Relaxed structures from a DFT study of SiMe3Cl adsorbed on amorphous Si3N4 with 4.3 NH2 and 4.3 NH per nm²

They can include metastable forms and reference structures, such as a clean host or a free molecule. Learned potentials proposed many of the starting structures, and made any amorphous part.

A slab (C3ClH37N46Si32), relaxed in r2SCAN+rVV10 with the first 39 atoms held:
119
Lattice="10.7284 0 0 0.5929 10.8538 0 0 0 30" pbc="T T F"
H 2.188 4.547 5
H 5.754 2.33 5.18
H 10.494 4.261 5.169
H 3.997 7.335 5.398
H 6.981 8.052 5.417
H 3.483 2.948 5.589
H 6.258 10.457 5.727
H 5.228 4.859 5.786
Si 1.007 4.577 5.898
H 1.956 8.568 6.009
H 10.335 1.802 6.179
N 3.734 6.919 6.282
Si 5.192 1.868 6.478
N 3.711 2.662 6.536
N 8.811 6.255 6.483
H 2.967 10.382 6.474
N 5.474 0.144 6.553
H 8.732 0.884 6.606
H 11.187 8.916 6.608
N 0.959 6.191 6.706
Si 7.428 7.49 6.714
N 8.138 0.096 6.828
Si 4.791 5.75 6.882
Si 2.231 7.385 6.867
N 10.335 8.554 7.019
N 1.193 3.546 7.276
Si 10.277 6.88 7.401
N 3.258 10.443 7.433
Si 10.619 2.415 7.501
N 6.178 6.616 7.522
Si 6.697 0.455 7.707
N 6.376 2.136 7.84
Si 2.889 3.427 7.774
Si 9.291 9.658 7.783
Si 8.696 4.95 7.914
N 7.897 8.588 7.904
N 9.094 3.269 7.985
N 3.942 4.813 8.137
N 2.371 7.853 8.543
Si 2.261 0.795 8.616
N 0.539 1.138 8.561
Si 3.485 9.26 8.629
Si 7.496 3.03 8.838
N 9.801 5.961 8.787
N 7.274 4.741 8.892
N 3.075 2.262 8.998
N 4.979 8.626 8.997
Si 6.638 8.918 9.037
Si 6.424 6.2 9.216
N 7.1 10.531 9.341
N 9.643 10.523 9.314
Si 3.917 5.096 9.823
N 3.427 10.558 9.808
Si 10.522 0.271 9.896
Si 1.966 7.065 10.101
N 7.031 7.593 10.101
N 5.013 6.281 10.247
N 2.292 5.343 10.27
Si 10.039 5.743 10.449
N 7.787 2.463 10.459
Si 8.422 10.339 10.507
Si 3.649 2.447 10.624
N 4.631 3.791 10.599
Si 4.706 7.943 10.612
N 0.965 9.686 10.607
N 10.529 4.113 10.827
N 11.112 7.054 10.757
N 3.038 7.994 11.136
N 4.739 1.269 11.24
N 10.476 1.355 11.271
Si 9.433 2.777 11.275
Si 4.38 10.704 11.262
Si 1.464 4.261 11.402
Si 10.638 8.576 11.415
N 8.961 8.865 11.372
Si 6.446 1.777 11.541
H 5.077 4.029 11.477
N 8.731 6.029 11.514
Si 7.917 7.511 11.545
N 2.221 2.692 11.587
N 5.263 9.276 11.589
Si 2.148 9.364 11.828
N 7.378 0.39 11.892
Si 1.266 1.392 12.226
H 8.585 5.331 12.234
N 2.945 10.828 12.317
H 5.783 9.13 12.448
H 7.828 10.67 12.71
N 6.195 2.845 12.851
N 9.004 3.205 12.907
N 0.867 8.805 12.868
N 1.588 4.961 12.97
N 7.031 7.634 13.038
H 1.181 5.872 13.121
H 6.895 3.487 13.186
H 6.308 6.937 13.183
H 8.562 2.455 13.426
H 5.345 2.811 13.389
H 9.838 3.473 13.421
H 0.972 8.089 13.573
H 1.396 4.345 13.748
N 0.774 1.792 13.84
H 7.648 7.607 13.844
H 9.574 10.27 14.04
H 10.667 1.305 14.138
H 1.501 1.607 14.522
H 8.059 9.993 14.928
C 9.105 10.292 15.028
H 1.526 9.71 15.28
H 8.528 0.466 15.404
Cl 9.863 7.219 15.392
Si 10.026 9.162 16.177
C 1.098 9.601 16.278
H 1.667 8.846 16.825
H 1.213 10.553 16.806
H 8.196 8.784 17.798
C 9.241 9.094 17.862
H 9.272 10.079 18.334
H 9.762 8.39 18.514

A slab (C3ClH37N46Si32), relaxed in r2SCAN+rVV10 with the first 39 atoms held:
119
Lattice="10.7284 0 0 0.5929 10.8538 0 0 0 30" pbc="T T F"
H 2.188 4.547 5
H 5.754 2.33 5.18
H 10.494 4.261 5.169
H 3.997 7.335 5.398
H 6.981 8.052 5.417
H 3.483 2.948 5.589
H 6.258 10.457 5.727
H 5.228 4.859 5.786
Si 1.007 4.577 5.898
H 1.956 8.568 6.009
H 10.335 1.802 6.179
N 3.734 6.919 6.282
Si 5.192 1.868 6.478
N 3.711 2.662 6.536
N 8.811 6.255 6.483
H 2.967 10.382 6.474
N 5.474 0.144 6.553
H 8.732 0.884 6.606
H 11.187 8.916 6.608
N 0.959 6.191 6.706
Si 7.428 7.49 6.714
N 8.138 0.096 6.828
Si 4.791 5.75 6.882
Si 2.231 7.385 6.867
N 10.335 8.554 7.019
N 1.193 3.546 7.276
Si 10.277 6.88 7.401
N 3.258 10.443 7.433
Si 10.619 2.415 7.501
N 6.178 6.616 7.522
Si 6.697 0.455 7.707
N 6.376 2.136 7.84
Si 2.889 3.427 7.774
Si 9.291 9.658 7.783
Si 8.696 4.95 7.914
N 7.897 8.588 7.904
N 9.094 3.269 7.985
N 3.942 4.813 8.137
N 2.371 7.853 8.543
Si 2.26 0.795 8.615
N 0.538 1.136 8.561
Si 3.484 9.26 8.628
Si 7.496 3.029 8.838
N 9.803 5.96 8.787
N 7.274 4.74 8.891
N 3.077 2.26 8.997
N 4.978 8.626 8.998
Si 6.638 8.917 9.038
Si 6.423 6.199 9.215
N 7.1 10.53 9.344
N 9.642 10.519 9.316
Si 3.916 5.098 9.823
N 3.422 10.558 9.808
Si 10.522 0.268 9.898
Si 1.961 7.069 10.1
N 7.036 7.589 10.096
N 5.012 6.284 10.248
N 2.289 5.348 10.263
N 7.788 2.459 10.457
Si 10.042 5.742 10.45
Si 8.421 10.341 10.511
Si 3.652 2.449 10.623
N 4.63 3.793 10.596
Si 4.698 7.944 10.613
N 0.961 9.683 10.612
N 10.533 4.113 10.832
N 11.108 7.058 10.761
N 3.032 7.995 11.14
N 4.739 1.268 11.242
N 10.478 1.354 11.269
Si 9.435 2.775 11.276
Si 4.376 10.705 11.258
Si 1.47 4.265 11.399
Si 10.634 8.578 11.425
N 8.955 8.864 11.379
Si 6.449 1.782 11.542
H 5.074 4.022 11.48
N 8.731 6.023 11.514
Si 7.919 7.506 11.539
N 2.222 2.696 11.579
N 5.261 9.276 11.586
Si 2.143 9.367 11.834
N 7.382 0.393 11.899
Si 1.267 1.405 12.226
H 8.581 5.317 12.226
N 2.943 10.831 12.318
H 5.773 9.117 12.447
H 7.835 10.669 12.716
N 6.189 2.876 12.829
N 9.001 3.204 12.906
N 0.86 8.816 12.879
N 1.623 4.983 12.954
N 7.024 7.62 13.031
H 1.301 5.933 13.071
H 6.915 3.481 13.178
H 6.369 6.868 13.213
H 8.548 2.445 13.406
H 5.381 2.793 13.427
H 9.855 3.407 13.419
H 0.969 8.142 13.622
N 0.774 1.856 13.819
H 1.402 4.409 13.755
H 7.625 7.716 13.841
H 5.08 0.129 13.885
H 10.777 1.266 14.209
H 1.542 1.904 14.479
H 2.837 10.416 14.915
C 6.042 10.814 14.898
H 6.382 0.514 15.014
H 6.247 9.746 15.009
Cl 3.737 2.522 15.623
C 3.186 10.407 15.951
Si 4.164 0.524 16.112
H 3.363 9.367 16.243
H 2.397 10.806 16.592
C 4.807 0.54 17.857
H 5.698 1.164 17.942
H 5.664 10.381 18.173
H 4.057 0.924 18.55

A slab (C3ClH37N46Si32), relaxed in r2SCAN+rVV10 with the first 39 atoms held:
119
Lattice="10.7284 0 0 0.5929 10.8538 0 0 0 30" pbc="T T F"
H 2.188 4.547 5
H 5.754 2.33 5.18
H 10.494 4.261 5.169
H 3.997 7.335 5.398
H 6.981 8.052 5.417
H 3.483 2.948 5.589
H 6.258 10.457 5.727
H 5.228 4.859 5.786
Si 1.007 4.577 5.898
H 1.956 8.568 6.009
H 10.335 1.802 6.179
N 3.734 6.919 6.282
Si 5.192 1.868 6.478
N 3.711 2.662 6.536
N 8.811 6.255 6.483
H 2.967 10.382 6.474
N 5.474 0.144 6.553
H 8.732 0.884 6.606
H 11.187 8.916 6.608
N 0.959 6.191 6.706
Si 7.428 7.49 6.714
N 8.138 0.096 6.828
Si 4.791 5.75 6.882
Si 2.231 7.385 6.867
N 10.335 8.554 7.019
N 1.193 3.546 7.276
Si 10.277 6.88 7.401
N 3.258 10.443 7.433
Si 10.619 2.415 7.501
N 6.178 6.616 7.522
Si 6.697 0.455 7.707
N 6.376 2.136 7.84
Si 2.889 3.427 7.774
Si 9.291 9.658 7.783
Si 8.696 4.95 7.914
N 7.897 8.588 7.904
N 9.094 3.269 7.985
N 3.942 4.813 8.137
N 2.371 7.853 8.543
Si 2.262 0.795 8.616
N 0.54 1.138 8.561
Si 3.486 9.261 8.629
Si 7.496 3.029 8.837
N 9.8 5.963 8.787
N 7.274 4.741 8.892
N 3.075 2.262 8.999
N 4.98 8.626 8.998
Si 6.638 8.918 9.04
Si 6.424 6.2 9.217
N 7.103 10.531 9.343
N 9.647 10.523 9.313
Si 3.919 5.096 9.823
N 3.426 10.558 9.808
Si 10.527 0.267 9.897
Si 1.964 7.068 10.101
N 7.034 7.591 10.101
N 5.012 6.283 10.249
N 2.294 5.346 10.27
Si 10.034 5.742 10.448
N 7.787 2.456 10.455
Si 8.426 10.339 10.507
Si 3.655 2.448 10.623
N 4.633 3.792 10.597
Si 4.704 7.944 10.615
N 0.967 9.681 10.61
N 10.525 4.107 10.813
N 11.11 7.052 10.76
N 3.034 7.992 11.141
N 4.741 1.266 11.238
N 10.483 1.355 11.27
Si 9.432 2.771 11.271
Si 4.378 10.704 11.263
Si 1.457 4.259 11.384
Si 10.639 8.576 11.418
N 8.964 8.865 11.364
Si 6.45 1.772 11.538
H 5.092 4.016 11.475
N 8.726 6.023 11.515
Si 7.924 7.513 11.543
N 2.226 2.7 11.588
N 5.259 9.276 11.59
Si 2.146 9.366 11.838
N 7.385 0.387 11.896
Si 1.27 1.4 12.227
H 8.578 5.323 12.234
N 2.943 10.832 12.317
H 5.777 9.112 12.448
H 7.852 10.668 12.719
N 6.19 2.862 12.826
N 9.005 3.206 12.9
N 0.859 8.812 12.875
N 1.55 4.982 12.95
H 1.145 5.905 13.034
N 7.056 7.664 13.04
H 6.897 3.481 13.189
H 6.483 6.871 13.306
H 8.54 2.467 13.415
H 5.4 2.74 13.437
H 9.848 3.434 13.418
H 3.902 6.539 13.592
H 0.969 8.136 13.616
H 1.249 4.388 13.713
N 0.79 1.836 13.836
H 7.666 7.862 13.824
H 10.743 1.282 14.183
H 3.55 3.648 14.269
H 1.554 1.739 14.495
C 3.903 6.815 14.649
H 4.519 7.707 14.785
H 2.872 7.077 14.905
C 3.627 3.805 15.347
Cl 6.519 5.144 15.404
H 2.606 3.818 15.741
Si 4.464 5.42 15.736
H 4.155 2.967 15.808
C 4.293 5.846 17.539
H 3.241 6.007 17.792
H 4.841 6.758 17.781
H 4.674 5.044 18.173

A slab (C3ClH37N46Si32), relaxed in r2SCAN+rVV10 with the first 39 atoms held:
119
Lattice="10.7284 0 0 0.5929 10.8538 0 0 0 30" pbc="T T F"
H 2.188 4.547 5
H 5.754 2.33 5.18
H 10.494 4.261 5.169
H 3.997 7.335 5.398
H 6.981 8.052 5.417
H 3.483 2.948 5.589
H 6.258 10.457 5.727
H 5.228 4.859 5.786
Si 1.007 4.577 5.898
H 1.956 8.568 6.009
H 10.335 1.802 6.179
N 3.734 6.919 6.282
Si 5.192 1.868 6.478
N 3.711 2.662 6.536
N 8.811 6.255 6.483
H 2.967 10.382 6.474
N 5.474 0.144 6.553
H 8.732 0.884 6.606
H 11.187 8.916 6.608
N 0.959 6.191 6.706
Si 7.428 7.49 6.714
N 8.138 0.096 6.828
Si 4.791 5.75 6.882
Si 2.231 7.385 6.867
N 10.335 8.554 7.019
N 1.193 3.546 7.276
Si 10.277 6.88 7.401
N 3.258 10.443 7.433
Si 10.619 2.415 7.501
N 6.178 6.616 7.522
Si 6.697 0.455 7.707
N 6.376 2.136 7.84
Si 2.889 3.427 7.774
Si 9.291 9.658 7.783
Si 8.696 4.95 7.914
N 7.897 8.588 7.904
N 9.094 3.269 7.985
N 3.942 4.813 8.137
N 2.371 7.853 8.543
Si 2.262 0.795 8.616
N 0.54 1.138 8.562
Si 3.486 9.26 8.629
Si 7.495 3.031 8.836
N 9.803 5.96 8.788
N 7.272 4.742 8.887
N 3.076 2.263 8.999
N 4.979 8.622 8.998
Si 6.637 8.918 9.039
Si 6.425 6.201 9.216
N 7.101 10.532 9.343
N 9.645 10.519 9.312
Si 3.915 5.099 9.82
N 3.428 10.559 9.807
Si 10.523 0.267 9.897
Si 1.962 7.07 10.102
N 7.035 7.592 10.102
N 5.014 6.281 10.249
N 2.291 5.346 10.268
N 7.783 2.471 10.457
Si 10.037 5.742 10.45
Si 8.425 10.333 10.507
Si 3.649 2.447 10.624
N 4.63 3.793 10.601
Si 4.703 7.942 10.617
N 0.966 9.681 10.609
N 10.529 4.114 10.838
N 11.108 7.054 10.763
N 3.034 7.994 11.141
N 4.738 1.27 11.241
N 10.474 1.355 11.268
Si 9.429 2.775 11.276
Si 4.377 10.704 11.264
Si 1.468 4.263 11.399
Si 10.638 8.578 11.423
N 8.963 8.863 11.368
Si 6.448 1.771 11.537
H 5.066 4.055 11.475
N 8.713 6.015 11.503
Si 7.925 7.511 11.545
N 2.22 2.693 11.586
N 5.257 9.276 11.588
Si 2.146 9.367 11.839
N 7.373 0.382 11.881
Si 1.262 1.394 12.226
H 8.613 5.338 12.252
N 2.943 10.832 12.316
H 5.806 9.128 12.428
H 7.993 10.741 12.76
N 6.212 2.797 12.891
N 8.997 3.197 12.911
N 0.859 8.818 12.875
N 1.621 4.979 12.958
N 7.072 7.661 13.05
H 6.872 3.519 13.138
H 1.306 5.932 13.067
H 5.295 2.902 13.293
H 8.543 2.441 13.416
H 9.845 3.409 13.428
H 6.52 6.873 13.365
H 0.951 8.171 13.643
H 1.35 4.408 13.748
N 0.768 1.813 13.835
H 7.644 8.006 13.811
H 5.282 0.353 14.072
H 10.712 1.261 14.163
H 1.521 1.699 14.503
H 5.659 9.585 14.744
C 5.787 10.639 15.001
Cl 8.948 10.176 15.067
H 4.282 0.118 15.503
H 7.066 2.397 15.465
Si 6.674 0.053 16.09
C 6.987 1.855 16.41
H 7.907 2.007 16.977
H 6.162 2.291 16.979
H 7.021 8.866 17.465
C 7.147 9.931 17.669
H 8.044 10.054 18.278
H 6.289 10.264 18.258
